Relaxed structures from a DFT study of Ga on Si's site at the Si core of the basal 90° Shockley partial in SiC (P63mc)

They can include metastable forms and reference structures, such as a clean host or a free molecule. Learned potentials proposed many of the starting structures, and made any amorphous part.

The defect in the dipole's cell (C448GaSi447, charge -1), relaxed in r2SCAN:
896
Lattice="19.5527 -20.1928 -1.5565 17.7566 20.1928 1.5522 0 0 12.3107" pbc="T T T"
Si 8.975 -2.386 -0.185
C 8.89 -5.503 -0.064
C 17.581 -17.965 -0.015
Si 19.37 -17.343 -0.01
C 19.456 -15.449 -0.011
Si 15.937 -14.797 -0.013
Si 21.243 -14.824 -0.012
C 15.97 -12.905 -0.012
C 21.284 -12.921 -0.013
Si 14.204 -12.277 -0.014
Si 19.512 -12.288 -0.012
Si 24.853 -12.309 -0.02
C 14.205 -10.402 -0.014
C 19.521 -10.396 -0.012
C 24.865 -10.399 -0.014
Si 12.429 -9.791 -0.015
Si 17.742 -9.765 -0.011
Si 23.084 -9.755 -0.012
Si 28.433 -9.76 -0.015
C 12.412 -7.916 -0.02
C 17.721 -7.872 -0.01
C 23.075 -7.846 -0.009
C 28.443 -7.834 -0.008
Si 8.884 -7.353 -0.036
Si 14.171 -7.283 -0.013
Si 19.49 -7.24 -0.009
Si 24.858 -7.198 -0.008
Si 30.236 -7.205 -0.016
C 14.13 -5.405 -0.009
C 19.436 -5.35 -0.007
C 24.827 -5.292 -0.001
C 30.264 -5.292 -0.018
Si 10.645 -4.887 -0.02
Si 5.409 -4.812 -0.022
Si 15.875 -4.748 -0.006
Si 21.203 -4.704 -0.008
Si 32.083 -4.689 -0.011
Si 26.62 -4.626 0.038
C 10.653 -3.056 -0.009
C 5.492 -2.926 -0.019
C 15.773 -2.857 0.001
C 21.085 -2.81 -0.01
C 32.17 -2.788 -0.015
Si 13.989 -2.254 0.003
Si 3.792 -2.238 0.01
Si 19.267 -2.197 -0.005
Si 24.649 -2.108 0.016
Si 30.379 -2.106 -0.028
C 13.784 -0.366 0.027
C 19.051 -0.312 -0.002
C 36.014 -0.304 -0.007
C 26.561 -2.713 0.105
C 4.057 -0.345 0.07
Si 5.933 0.243 0.122
Si 11.991 0.229 0.071
Si 27.158 0.524 0.38
Si 9.406 0.204 1.201
C 8.073 -3.027 1.362
Si 25.069 0.537 1.416
C 8.968 2.095 1.413
C 20.234 -17.98 1.532
C 22.121 -15.466 1.529
C 16.807 -15.432 1.525
Si 23.92 -14.851 1.521
Si 18.583 -14.809 1.526
C 13.325 -12.883 1.526
C 18.623 -12.912 1.526
C 23.954 -12.939 1.521
Si 16.855 -12.282 1.525
Si 22.178 -12.295 1.525
C 11.549 -10.41 1.525
C 16.86 -10.398 1.526
C 22.191 -10.395 1.527
C 27.54 -10.41 1.523
Si 9.773 -9.807 1.522
Si 15.084 -9.777 1.526
Si 20.408 -9.761 1.528
Si 25.761 -9.754 1.526
C 9.765 -7.941 1.51
C 15.063 -7.893 1.525
C 20.391 -7.862 1.53
C 25.762 -7.834 1.531
Si 11.53 -7.325 1.525
Si 16.824 -7.256 1.528
Si 22.168 -7.224 1.53
Si 27.551 -7.19 1.537
C 6.258 -5.455 1.515
C 11.509 -5.463 1.529
C 16.772 -5.371 1.532
C 22.118 -5.331 1.532
Si 8.03 -4.877 1.456
Si 13.242 -4.787 1.529
Si 18.527 -4.725 1.532
Si 23.893 -4.674 1.534
Si 29.387 -4.657 1.535
C 2.891 -2.871 1.541
C 13.168 -2.896 1.542
C 18.412 -2.832 1.535
C 23.771 -2.782 1.537
C 29.459 -2.763 1.536
Si 6.374 -2.358 1.526
Si 11.397 -2.311 1.526
Si 16.611 -2.216 1.542
Si 21.938 -2.173 1.535
Si 33.12 -2.172 1.527
C 1.348 -0.317 1.549
C 21.678 -0.292 1.535
C 33.371 -0.282 1.502
Si 19.888 0.328 1.543
Si 35.165 0.335 1.524
Si 29.93 0.389 1.52
C 14.381 2.178 1.55
C 19.72 2.221 1.543
Si 5.182 2.797 1.544
Si 10.752 2.757 1.515
Si 16.153 2.821 1.546
Si 21.467 2.866 1.54
Si 31.855 2.89 1.539
C 5.249 4.697 1.535
C 10.688 4.66 1.531
C 16.067 4.712 1.542
C 21.393 4.751 1.545
C 31.92 4.779 1.54
Si 7.056 5.308 1.508
Si 12.47 5.316 1.539
Si 17.838 5.355 1.542
Si 23.146 5.404 1.549
Si 28.424 5.454 1.543
C 7.078 7.229 1.527
C 12.444 7.226 1.541
C 17.797 7.251 1.543
C 23.116 7.285 1.546
C 28.425 7.323 1.54
Si 10.655 7.854 1.538
Si 16.013 7.87 1.543
Si 21.341 7.887 1.544
Si 26.65 7.916 1.546
C 10.658 9.771 1.542
C 16.007 9.764 1.544
C 21.328 9.766 1.542
C 26.644 9.779 1.537
Si 14.23 10.402 1.544
Si 19.558 10.396 1.543
Si 24.868 10.383 1.539
C 14.253 12.308 1.547
C 19.572 12.287 1.544
C 24.866 12.252 1.534
Si 16.041 12.93 1.547
Si 21.348 12.899 1.542
C 16.098 14.823 1.549
C 21.391 14.781 1.543
Si 17.893 15.45 1.549
C 27.56 -5.277 1.551
Si 27.662 -2.097 1.607
C 11.155 -0.421 1.592
C 16.39 -0.33 1.559
Si 3.153 0.303 1.567
Si 14.57 0.285 1.583
C 3.355 2.194 1.55
C 30.082 2.286 1.554
C 24.903 2.392 1.553
Si 26.66 2.986 1.592
C 26.662 4.847 1.57
C 18.008 17.346 1.555
Si 16.258 17.995 1.551
C 28.161 -0.245 1.739
C 6.747 -0.522 1.758
C 8.278 -0.527 2.471
Si 8.809 -2.357 2.905
Si 8.883 -7.34 3.044
C 8.879 -5.479 3.019
Si 10.619 -4.832 3.049
Si 24.678 -2.117 3.045
C 24.388 -0.237 3.006
C 30.823 -0.249 3.015
Si 7.942 2.719 2.971
C 7.954 4.642 3.026
C 17.577 -17.964 3.064
Si 19.366 -17.341 3.068
C 19.453 -15.448 3.066
Si 15.948 -14.783 3.066
Si 21.24 -14.823 3.065
C 15.977 -12.897 3.066
C 21.282 -12.92 3.064
Si 14.207 -12.279 3.067
Si 19.51 -12.288 3.066
Si 24.855 -12.311 3.058
C 14.207 -10.404 3.065
C 19.52 -10.396 3.067
C 24.867 -10.4 3.064
Si 12.432 -9.796 3.063
Si 17.741 -9.767 3.066
Si 23.084 -9.756 3.066
Si 28.434 -9.76 3.065
C 12.418 -7.926 3.058
C 17.719 -7.874 3.067
C 23.076 -7.846 3.068
C 28.444 -7.835 3.076
Si 14.173 -7.284 3.062
Si 19.489 -7.241 3.069
Si 24.859 -7.198 3.069
Si 30.236 -7.205 3.077
C 14.133 -5.406 3.064
C 19.434 -5.352 3.071
C 24.831 -5.291 3.07
C 30.265 -5.291 3.087
Si 5.41 -4.818 3.064
Si 15.875 -4.746 3.071
Si 21.2 -4.707 3.071
Si 32.089 -4.696 3.075
Si 26.623 -4.62 3.076
C 5.498 -2.94 3.072
C 10.576 -2.936 3.056
C 15.77 -2.853 3.078
C 21.077 -2.815 3.073
C 32.187 -2.803 3.079
C 26.57 -2.691 3.079
Si 3.787 -2.248 3.08
Si 13.98 -2.248 3.086
Si 19.263 -2.198 3.076
Si 30.413 -2.11 3.072
C 13.698 -0.365 3.14
C 3.975 -0.349 3.109
C 19.04 -0.314 3.076
C 36.01 -0.302 3.074
Si 5.767 0.241 3.146
Si 0.507 0.321 3.092
Si 17.245 0.311 3.087
Si 22.546 0.359 3.052
Si 32.566 0.359 3.051
C 6.069 2.131 3.067
C 11.662 2.12 3.086
C 17.068 2.205 3.083
C 22.348 2.248 3.082
C 32.711 2.255 3.074
C 27.525 2.376 3.142
Si 2.487 2.831 3.092
Si 13.453 2.782 3.09
Si 18.824 2.843 3.08
Si 24.067 2.932 3.1
Si 34.484 2.869 3.075
Si 29.275 2.995 3.088
C 13.377 4.681 3.08
C 18.739 4.731 3.081
C 24.026 4.805 3.1
C 29.298 4.851 3.079
Si 9.759 5.279 3.065
Si 15.157 5.335 3.082
Si 20.5 5.374 3.082
Si 25.782 5.445 3.102
Si 31.068 5.433 3.079
C 9.758 7.207 3.075
C 15.122 7.239 3.082
C 20.461 7.264 3.082
C 25.768 7.314 3.088
Si 7.978 7.864 3.07
Si 13.333 7.861 3.082
Si 18.683 7.878 3.081
Si 23.993 7.904 3.084
Si 29.309 7.917 3.08
C 13.333 9.766 3.083
C 18.672 9.766 3.082
C 23.983 9.772 3.079
Si 11.554 10.419 3.082
Si 16.899 10.399 3.083
Si 22.211 10.391 3.08
C 11.57 12.341 3.086
C 16.92 12.297 3.084
C 22.217 12.271 3.08
Si 18.7 12.918 3.084
Si 23.991 12.868 3.073
Si 13.367 12.951 3.085
C 13.415 14.85 3.087
C 18.755 14.808 3.086
Si 20.54 15.428 3.084
Si 15.223 15.467 3.088
C 15.333 17.364 3.089
Si 18.913 17.979 3.094
Si 11.821 0.22 3.187
Si 27.875 0.561 3.439
Si 8.34 0.214 4.293
C 8.059 -3.006 4.496
Si 29.973 0.538 4.476
C 8.796 2.082 4.503
C 20.232 -17.978 4.606
Si 22.037 -17.359 4.61
C 22.12 -15.464 4.603
C 16.805 -15.434 4.604
Si 18.583 -14.81 4.606
Si 23.919 -14.849 4.596
C 13.323 -12.888 4.605
C 18.623 -12.913 4.605
C 23.953 -12.938 4.597
Si 16.856 -12.282 4.606
Si 22.178 -12.295 4.602
C 11.55 -10.409 4.601
C 16.86 -10.397 4.606
C 22.191 -10.395 4.604
C 27.539 -10.411 4.6
Si 9.773 -9.809 4.597
Si 15.084 -9.775 4.604
Si 20.409 -9.761 4.605
Si 25.761 -9.753 4.603
C 9.766 -7.944 4.583
C 15.062 -7.89 4.603
C 20.393 -7.86 4.607
C 25.761 -7.831 4.608
Si 11.529 -7.323 4.588
Si 16.824 -7.256 4.606
Si 22.17 -7.222 4.608
Si 27.546 -7.178 4.614
C 6.258 -5.462 4.597
C 11.508 -5.458 4.582
C 16.771 -5.371 4.609
C 22.125 -5.326 4.609
C 27.536 -5.247 4.626
Si 8.021 -4.868 4.556
Si 13.249 -4.798 4.603
Si 18.527 -4.726 4.611
Si 23.904 -4.667 4.608
Si 29.34 -4.601 4.612
C 2.894 -2.865 4.621
C 13.182 -2.918 4.613
C 18.41 -2.833 4.615
C 23.806 -2.767 4.601
C 29.339 -2.629 4.608
Si 11.416 -2.364 4.626
Si 6.378 -2.299 4.608
Si 16.612 -2.217 4.618
Si 21.95 -2.171 4.605
Si 33.132 -2.173 4.609
C 1.364 -0.317 4.641
C 16.403 -0.331 4.625
C 21.686 -0.292 4.584
C 33.373 -0.282 4.602
Si 14.595 0.287 4.641
Si 19.89 0.328 4.604
Si 35.164 0.336 4.614
Si 25.109 0.388 4.597
C 3.369 2.189 4.634
C 14.397 2.18 4.623
C 19.716 2.221 4.617
C 24.952 2.288 4.629
C 30.141 2.391 4.618
Si 10.683 2.685 4.599
Si 5.202 2.782 4.627
Si 16.161 2.824 4.621
Si 21.461 2.865 4.618
Si 31.89 2.934 4.616
C 10.655 4.619 4.61
C 5.256 4.687 4.615
C 16.071 4.714 4.62
C 21.39 4.752 4.62
C 26.659 4.838 4.643
C 31.94 4.809 4.617
Si 7.064 5.295 4.588
Si 12.452 5.296 4.616
Si 17.84 5.356 4.62
Si 23.139 5.418 4.626
Si 28.424 5.446 4.628
C 7.08 7.222 4.604
C 12.436 7.215 4.618
C 17.799 7.252 4.621
C 23.112 7.293 4.623
C 28.425 7.317 4.621
Si 10.653 7.855 4.615
Si 16.014 7.87 4.62
Si 21.339 7.891 4.621
Si 26.65 7.915 4.623
C 10.658 9.771 4.619
C 16.007 9.765 4.621
C 21.327 9.768 4.619
C 26.644 9.777 4.614
Si 14.23 10.405 4.621
Si 19.557 10.397 4.621
Si 24.869 10.385 4.616
C 14.253 12.31 4.624
C 19.572 12.287 4.622
C 24.867 12.256 4.611
Si 16.041 12.931 4.624
Si 21.347 12.898 4.62
C 16.098 14.824 4.626
C 21.39 14.779 4.621
Si 17.893 15.451 4.626
C 18.008 17.349 4.632
Si 16.256 17.995 4.629
Si 27.372 -2.059 4.672
C 6.595 -0.402 4.687
Si 3.181 0.298 4.666
Si 26.667 2.974 4.669
C 11.025 -0.534 4.836
C 26.875 -0.229 4.774
C 9.483 -0.554 5.513
Si 8.975 -2.386 5.97
C 17.581 -17.965 6.14
Si 19.369 -17.343 6.145
C 19.456 -15.449 6.144
Si 15.936 -14.797 6.143
Si 21.243 -14.824 6.144
C 15.971 -12.905 6.143
C 21.284 -12.921 6.142
Si 14.205 -12.275 6.143
Si 19.512 -12.288 6.143
Si 24.853 -12.309 6.136
C 14.205 -10.4 6.141
C 19.521 -10.396 6.144
C 24.865 -10.399 6.142
Si 12.429 -9.791 6.14
Si 17.742 -9.765 6.144
Si 23.084 -9.755 6.144
Si 28.433 -9.76 6.14
C 12.412 -7.916 6.136
C 17.721 -7.872 6.145
C 23.076 -7.846 6.146
C 28.443 -7.833 6.147
Si 8.884 -7.354 6.12
Si 14.171 -7.283 6.143
Si 19.49 -7.24 6.146
Si 24.858 -7.197 6.148
Si 30.236 -7.205 6.139
C 8.89 -5.503 6.092
C 14.13 -5.405 6.146
C 19.436 -5.35 6.148
C 30.264 -5.292 6.135
Si 10.645 -4.887 6.136
Si 5.409 -4.812 6.134
Si 15.875 -4.748 6.149
Si 21.203 -4.705 6.148
Si 32.083 -4.688 6.145
C 10.653 -3.056 6.146
C 5.492 -2.926 6.136
C 21.085 -2.81 6.147
C 32.17 -2.786 6.138
Si 30.38 -2.103 6.13
C 24.232 -0.261 6.108
C 36.017 -0.304 6.148
C 30.674 -0.216 6.071
Si 22.492 0.35 6.133
Si 32.505 0.369 6.12
C 11.688 2.121 6.142
Si 7.953 2.723 6.09
C 7.958 4.645 6.125
Si 9.759 5.283 6.144
Si 7.978 7.864 6.147
C 24.828 -5.289 6.153
Si 26.619 -4.617 6.185
C 15.773 -2.857 6.157
C 26.559 -2.694 6.239
Si 13.989 -2.254 6.159
Si 3.792 -2.238 6.166
Si 19.267 -2.197 6.152
Si 24.644 -2.114 6.169
C 13.784 -0.366 6.183
C 4.057 -0.345 6.226
C 19.053 -0.312 6.155
Si 11.991 0.229 6.226
Si 0.501 0.322 6.167
Si 17.241 0.311 6.167
C 6.1 2.14 6.183
C 17.066 2.204 6.163
C 22.343 2.247 6.151
C 32.702 2.257 6.153
C 27.508 2.363 6.216
Si 13.465 2.795 6.153
Si 18.825 2.841 6.16
Si 24.066 2.934 6.155
Si 29.263 2.944 6.174
Si 34.48 2.867 6.157
C 13.381 4.688 6.156
C 18.739 4.729 6.16
C 24.025 4.806 6.156
C 29.292 4.822 6.165
Si 15.16 5.338 6.157
Si 20.501 5.372 6.161
Si 25.78 5.45 6.174
Si 31.061 5.423 6.159
C 9.759 7.21 6.152
C 15.124 7.24 6.158
C 20.462 7.263 6.16
C 25.766 7.318 6.161
Si 13.335 7.86 6.156
Si 18.683 7.878 6.16
Si 23.993 7.905 6.161
Si 29.309 7.919 6.158
C 13.334 9.764 6.158
C 18.672 9.765 6.16
C 23.982 9.773 6.156
Si 11.556 10.414 6.159
Si 16.899 10.399 6.16
Si 22.211 10.391 6.158
C 11.576 12.33 6.164
C 16.919 12.297 6.162
C 22.217 12.271 6.157
Si 13.37 12.949 6.165
Si 18.7 12.919 6.162
Si 23.992 12.866 6.152
C 13.421 14.846 6.168
C 18.755 14.809 6.164
Si 20.54 15.43 6.163
Si 15.226 15.466 6.166
C 15.34 17.363 6.169
Si 18.915 17.98 6.174
Si 5.933 0.243 6.277
Si 27.173 0.539 6.5
Si 9.406 0.204 7.357
C 8.073 -3.027 7.518
Si 8.03 -4.877 7.612
Si 25.093 0.54 7.563
C 8.968 2.095 7.568
C 20.233 -17.98 7.687
C 22.12 -15.466 7.684
C 16.807 -15.432 7.681
Si 23.919 -14.851 7.677
Si 18.583 -14.809 7.681
C 13.329 -12.879 7.682
C 18.624 -12.912 7.681
C 23.954 -12.939 7.677
Si 16.856 -12.282 7.681
Si 22.178 -12.295 7.681
C 11.549 -10.409 7.68
C 16.86 -10.397 7.681
C 22.191 -10.395 7.682
C 27.54 -10.409 7.678
Si 9.773 -9.808 7.678
Si 15.084 -9.777 7.681
Si 20.408 -9.761 7.683
Si 25.761 -9.753 7.681
C 9.765 -7.942 7.666
C 15.063 -7.893 7.68
C 20.391 -7.862 7.685
C 25.762 -7.833 7.686
Si 11.53 -7.326 7.68
Si 16.824 -7.256 7.684
Si 22.168 -7.224 7.686
Si 27.55 -7.185 7.691
C 6.257 -5.455 7.67
C 11.509 -5.464 7.684
C 16.773 -5.371 7.687
C 22.119 -5.33 7.688
C 27.559 -5.27 7.702
Si 13.242 -4.787 7.684
Si 18.528 -4.725 7.688
Si 23.895 -4.673 7.691
Si 29.389 -4.658 7.691
C 2.891 -2.871 7.696
C 13.168 -2.896 7.697
C 18.412 -2.832 7.691
C 23.776 -2.781 7.693
C 29.466 -2.773 7.69
Si 6.374 -2.358 7.681
Si 11.397 -2.311 7.681
Si 16.611 -2.216 7.698
Si 21.942 -2.173 7.69
Si 33.118 -2.171 7.683
Si 27.673 -2.086 7.74
C 11.155 -0.421 7.747
C 1.348 -0.317 7.706
C 16.39 -0.331 7.715
C 21.691 -0.292 7.689
C 33.369 -0.281 7.654
Si 3.153 0.303 7.723
Si 14.57 0.285 7.739
Si 19.895 0.328 7.697
Si 35.163 0.335 7.679
Si 29.917 0.382 7.663
C 3.354 2.194 7.706
C 14.381 2.178 7.705
C 19.723 2.221 7.698
C 30.079 2.284 7.708
C 24.909 2.392 7.703
Si 5.182 2.797 7.699
Si 10.752 2.757 7.67
Si 16.154 2.822 7.701
Si 21.471 2.864 7.696
Si 31.849 2.889 7.697
C 5.249 4.697 7.69
C 10.688 4.66 7.686
C 16.067 4.713 7.698
C 21.395 4.751 7.7
C 31.921 4.779 7.696
C 26.658 4.866 7.714
Si 7.056 5.308 7.664
Si 12.469 5.316 7.695
Si 17.838 5.355 7.698
Si 23.149 5.403 7.705
Si 28.425 5.458 7.703
C 7.078 7.229 7.682
C 12.444 7.226 7.696
C 17.798 7.251 7.698
C 23.118 7.285 7.701
C 28.426 7.326 7.696
Si 10.655 7.855 7.693
Si 16.013 7.87 7.698
Si 21.342 7.887 7.699
Si 26.65 7.915 7.701
C 10.658 9.771 7.697
C 16.007 9.764 7.699
C 21.329 9.766 7.697
C 26.644 9.778 7.692
Si 14.23 10.402 7.699
Si 19.558 10.396 7.698
Si 24.868 10.383 7.694
C 14.253 12.308 7.702
C 19.572 12.287 7.7
C 24.866 12.252 7.69
Si 16.041 12.93 7.702
Si 21.348 12.899 7.697
C 16.098 14.823 7.705
C 21.391 14.781 7.698
Si 17.893 15.45 7.705
C 18.008 17.346 7.71
Si 16.258 17.995 7.707
C 28.188 -0.285 7.758
Si 26.664 3.006 7.754
C 6.747 -0.522 7.913
C 8.278 -0.527 8.627
Si 8.809 -2.358 9.061
Si 7.942 2.72 9.127
C 17.575 -17.965 9.219
Si 19.365 -17.342 9.223
C 19.453 -15.448 9.221
Si 15.948 -14.783 9.221
Si 21.24 -14.823 9.221
C 15.978 -12.896 9.222
C 21.282 -12.921 9.219
Si 14.208 -12.278 9.222
Si 19.51 -12.288 9.221
Si 24.855 -12.311 9.213
C 14.207 -10.403 9.222
C 19.52 -10.396 9.222
C 24.867 -10.4 9.219
Si 12.432 -9.796 9.219
Si 17.741 -9.767 9.222
Si 23.085 -9.755 9.221
Si 28.433 -9.759 9.22
C 12.418 -7.926 9.214
C 17.72 -7.874 9.223
C 23.077 -7.845 9.224
C 28.443 -7.833 9.23
Si 8.883 -7.341 9.2
Si 14.173 -7.284 9.218
Si 19.489 -7.241 9.224
Si 24.86 -7.196 9.225
Si 30.236 -7.205 9.233
C 8.879 -5.479 9.175
C 14.133 -5.406 9.219
C 19.435 -5.352 9.227
C 24.834 -5.289 9.226
C 30.265 -5.295 9.243
Si 5.41 -4.818 9.22
Si 10.619 -4.832 9.204
Si 15.875 -4.746 9.226
Si 21.201 -4.706 9.227
Si 32.088 -4.696 9.231
Si 26.626 -4.612 9.231
C 5.498 -2.94 9.228
C 10.576 -2.936 9.211
C 15.77 -2.853 9.234
C 21.08 -2.815 9.228
C 32.186 -2.804 9.235
C 26.577 -2.684 9.228
Si 3.786 -2.248 9.235
Si 13.98 -2.248 9.241
Si 19.265 -2.198 9.231
Si 24.692 -2.113 9.202
Si 30.409 -2.108 9.227
C 19.044 -0.315 9.229
C 30.82 -0.252 9.162
C 36.006 -0.302 9.23
C 24.409 -0.234 9.16
Si 0.505 0.321 9.248
Si 17.247 0.311 9.242
Si 22.56 0.36 9.208
Si 32.555 0.358 9.204
C 6.069 2.131 9.222
C 11.662 2.12 9.241
C 17.069 2.205 9.237
C 22.353 2.248 9.237
C 32.71 2.254 9.229
Si 2.487 2.83 9.247
Si 13.453 2.783 9.245
Si 18.825 2.843 9.234
Si 34.481 2.869 9.23
Si 29.259 2.993 9.245
C 7.954 4.642 9.181
C 13.377 4.681 9.236
C 18.74 4.731 9.236
C 29.307 4.858 9.235
Si 9.759 5.28 9.22
Si 15.157 5.335 9.238
Si 20.501 5.373 9.237
Si 31.069 5.436 9.235
C 9.758 7.208 9.23
C 15.122 7.239 9.237
C 20.462 7.263 9.237
C 25.768 7.316 9.244
Si 7.978 7.864 9.225
Si 13.333 7.861 9.237
Si 18.684 7.878 9.237
Si 23.994 7.904 9.24
Si 29.31 7.917 9.236
C 13.332 9.766 9.239
C 18.672 9.765 9.237
C 23.983 9.772 9.234
Si 11.553 10.42 9.237
Si 16.899 10.399 9.238
Si 22.212 10.391 9.236
C 11.57 12.342 9.241
C 16.92 12.297 9.24
C 22.217 12.271 9.235
Si 18.7 12.918 9.239
Si 23.991 12.868 9.228
Si 13.367 12.952 9.24
C 13.414 14.85 9.241
C 18.755 14.808 9.242
Si 20.54 15.428 9.24
Si 15.223 15.468 9.243
C 15.332 17.365 9.244
Si 18.913 17.979 9.25
C 13.698 -0.366 9.295
C 3.975 -0.349 9.265
Si 5.767 0.24 9.301
Si 11.821 0.22 9.342
C 27.512 2.459 9.283
Si 24.075 2.926 9.257
C 24.03 4.803 9.255
Si 25.785 5.446 9.259
Ga 27.852 0.528 9.585
Si 8.34 0.213 10.448
Si 29.961 0.527 10.644
C 9.766 -7.944 10.738
Si 11.529 -7.323 10.744
C 11.508 -5.458 10.737
Si 8.021 -4.868 10.711
C 8.059 -3.006 10.651
C 21.689 -0.291 10.738
C 8.796 2.082 10.658
Si 7.063 5.295 10.743
C 20.232 -17.978 10.761
Si 22.037 -17.359 10.765
C 22.119 -15.464 10.758
C 16.805 -15.435 10.76
Si 18.582 -14.81 10.761
Si 23.919 -14.849 10.752
C 13.322 -12.89 10.76
C 18.623 -12.913 10.761
C 23.953 -12.938 10.752
Si 16.856 -12.282 10.761
Si 22.178 -12.295 10.757
C 11.55 -10.41 10.757
C 16.86 -10.397 10.762
C 22.191 -10.395 10.76
C 27.539 -10.411 10.755
Si 9.774 -9.809 10.752
Si 15.084 -9.775 10.76
Si 20.409 -9.76 10.761
Si 25.761 -9.752 10.759
C 15.062 -7.89 10.759
C 20.393 -7.86 10.762
C 25.761 -7.831 10.764
Si 16.824 -7.256 10.761
Si 22.171 -7.221 10.763
Si 27.545 -7.176 10.769
C 6.258 -5.462 10.752
C 16.772 -5.371 10.765
C 22.126 -5.324 10.765
C 27.536 -5.247 10.783
Si 13.249 -4.798 10.759
Si 18.527 -4.725 10.766
Si 23.907 -4.665 10.764
Si 29.34 -4.6 10.768
C 2.893 -2.865 10.776
C 13.182 -2.918 10.768
C 18.411 -2.833 10.769
C 23.812 -2.763 10.757
C 29.339 -2.634 10.767
Si 11.416 -2.364 10.781
Si 6.378 -2.299 10.764
Si 16.612 -2.217 10.773
Si 21.954 -2.169 10.761
Si 33.128 -2.174 10.763
Si 27.362 -2.058 10.843
C 6.595 -0.402 10.843
C 1.363 -0.317 10.796
C 16.403 -0.331 10.779
C 33.364 -0.283 10.759
Si 3.18 0.298 10.822
Si 14.595 0.287 10.796
Si 19.892 0.328 10.758
Si 35.157 0.336 10.77
Si 25.124 0.378 10.769
C 3.369 2.189 10.789
C 14.397 2.18 10.778
C 19.718 2.221 10.772
C 24.952 2.284 10.79
C 30.142 2.391 10.774
Si 10.683 2.685 10.754
Si 5.202 2.782 10.783
Si 16.161 2.824 10.776
Si 21.463 2.865 10.772
Si 31.884 2.933 10.77
Si 26.669 2.973 10.812
C 10.655 4.619 10.765
C 5.256 4.687 10.77
C 16.071 4.714 10.775
C 21.392 4.752 10.775
C 26.656 4.844 10.809
C 31.943 4.81 10.772
Si 12.452 5.296 10.772
Si 17.841 5.356 10.775
Si 23.142 5.416 10.781
Si 28.423 5.444 10.781
C 7.08 7.222 10.76
C 12.436 7.215 10.773
C 17.799 7.252 10.776
C 23.114 7.293 10.778
C 28.426 7.318 10.777
Si 10.653 7.855 10.77
Si 16.014 7.87 10.775
Si 21.34 7.89 10.776
Si 26.651 7.913 10.781
C 10.658 9.772 10.774
C 16.007 9.765 10.776
C 21.327 9.768 10.775
C 26.644 9.776 10.77
Si 14.23 10.405 10.776
Si 19.557 10.397 10.776
Si 24.869 10.384 10.771
C 14.252 12.31 10.779
C 19.572 12.287 10.777
C 24.867 12.256 10.767
Si 16.041 12.931 10.779
Si 21.347 12.898 10.775
C 16.097 14.824 10.781
C 21.39 14.779 10.776
Si 17.892 15.451 10.781
C 18.007 17.349 10.787
Si 16.254 17.995 10.785
C 11.025 -0.534 10.991
C 26.828 -0.291 11.042
C 9.483 -0.554 11.668
C 30.671 -0.222 12.247
Si 7.953 2.723 12.246
C 24.214 -0.256 12.274
Si 0.5 0.322 12.321
Si 17.24 0.311 12.321
Si 22.482 0.352 12.292
Si 32.499 0.366 12.281
C 6.1 2.14 12.338
C 11.688 2.121 12.297
C 17.066 2.204 12.318
C 22.34 2.249 12.309
C 32.7 2.255 12.308
Si 13.465 2.795 12.308
Si 18.825 2.841 12.314
Si 24.065 2.933 12.307
Si 29.262 2.938 12.321
Si 34.478 2.866 12.311
C 7.958 4.645 12.281
C 13.382 4.688 12.311
C 18.739 4.729 12.315
C 24.024 4.806 12.314
C 29.291 4.818 12.321
Si 9.759 5.283 12.3
Si 15.16 5.338 12.312
Si 20.501 5.372 12.315
Si 25.781 5.445 12.334
Si 31.06 5.42 12.311
C 9.759 7.21 12.308
C 15.124 7.24 12.313
C 20.462 7.263 12.315
C 25.767 7.315 12.323
Si 7.978 7.864 12.302
Si 13.335 7.86 12.311
Si 18.683 7.878 12.315
Si 23.993 7.904 12.317
Si 29.309 7.918 12.313
C 13.334 9.764 12.314
C 18.672 9.765 12.315
C 23.983 9.772 12.312
Si 11.556 10.414 12.315
Si 16.899 10.399 12.316
Si 22.211 10.39 12.313
C 11.576 12.329 12.32
C 16.919 12.297 12.317
C 22.217 12.271 12.313
Si 13.37 12.949 12.32
Si 18.7 12.919 12.317
Si 23.992 12.865 12.307
C 13.42 14.845 12.323
C 18.755 14.809 12.319
Si 20.54 15.43 12.318
Si 15.226 15.466 12.321
C 15.339 17.363 12.324
Si 18.915 17.98 12.329
C 27.507 2.346 12.375
